Relaxed surfaces of CaCdS2 (R-3m)

Miller indices refer to the conventional cell with roughly a = 3.9 Å, c = 19.3 Å. A slab's termination, or an adsorbate's site, needn't be the most stable one. Unless it was free, the lattice is the bulk crystal's, which may come from another functional.

A (10-14) slab (6 Ca, 6 Cd and 12 S atoms), relaxed in r2SCAN+rVV10:
24
Lattice="3.953 0 0 0 7.7972 0 0 0 28.9736" pbc="T T F"
S 0 3.812 7.453
S 0 7.548 7.52
Ca 1.976 1.774 7.565
Cd 1.976 5.666 7.712
Cd 0 7.706 10.246
S 1.976 1.796 10.333
Ca 0 3.796 10.297
S 1.976 5.796 10.344
S 0 0.001 13.039
Cd 1.976 1.887 13.103
S 0 3.779 13.127
Ca 1.976 5.784 13.127
Ca 0 0.009 15.846
S 1.976 2.014 15.847
Cd 0 3.906 15.87
S 1.976 5.792 15.935
S 0 3.997 18.641
S 0 7.795 18.63
Ca 1.976 1.998 18.676
Cd 1.976 5.884 18.728
Cd 0 0.127 21.262
Ca 0 4.019 21.409
S 1.976 1.982 21.52
S 1.976 6.042 21.454

A (10-17) slab (14 Ca, 14 Cd and 28 S atoms), relaxed in r2SCAN+rVV10:
56
Lattice="7.906 0 0 -1.9765 10.1867 0 0 0 29.8911" pbc="T T F"
S 1.984 3.838 7.94
S 5.927 3.827 7.943
Cd -0.003 5.23 7.972
Ca 0.013 1.987 8.614
Ca 3.944 2.074 8.578
S 1.993 0.082 9.128
S 5.912 0.152 9.123
Cd 2.034 8.641 9.811
Cd 5.871 8.646 9.8
S -0.003 6.779 9.976
S 3.957 6.829 10.104
Ca 2.054 4.818 10.592
Ca 5.852 4.81 10.59
S 0.006 2.924 11.252
S 3.948 2.877 11.253
Cd 1.966 1.075 11.697
Cd 5.941 1.09 11.707
S 1.959 9.418 12.31
S 5.946 9.422 12.302
Ca 0.002 7.469 12.839
Ca 3.951 7.488 12.832
S 1.976 5.565 13.365
S 5.931 5.562 13.364
Cd 0.002 3.744 13.871
Cd 3.951 3.747 13.892
S 5.927 1.92 14.339
S 1.979 1.931 14.359
Ca 0.002 0.002 14.945
Ca 1.974 10.185 14.946
S -0.003 8.256 15.532
S 3.955 8.267 15.552
Cd 1.974 6.442 16.021
Cd 5.931 6.44 15.999
S 0.001 4.622 16.526
S 3.952 4.625 16.527
Ca 1.975 2.718 17.052
Ca 5.931 2.699 17.059
S 0.017 0.768 17.581
S 3.936 0.765 17.589
Cd 0.01 9.111 18.194
Cd 3.941 9.097 18.184
S 1.97 7.262 18.639
S 5.934 7.309 18.638
Ca -0.078 5.369 19.299
Ca 4.03 5.377 19.301
S 5.926 3.358 19.787
S 1.98 3.407 19.915
Cd -0.057 1.545 20.08
Cd 4.012 1.541 20.091
S 3.97 10.034 20.768
S -0.017 10.105 20.763
Ca 5.939 8.113 21.313
Ca 1.963 8.199 21.277
Cd 1.98 4.957 21.919
S 3.955 6.36 21.949
S -0.007 6.349 21.951
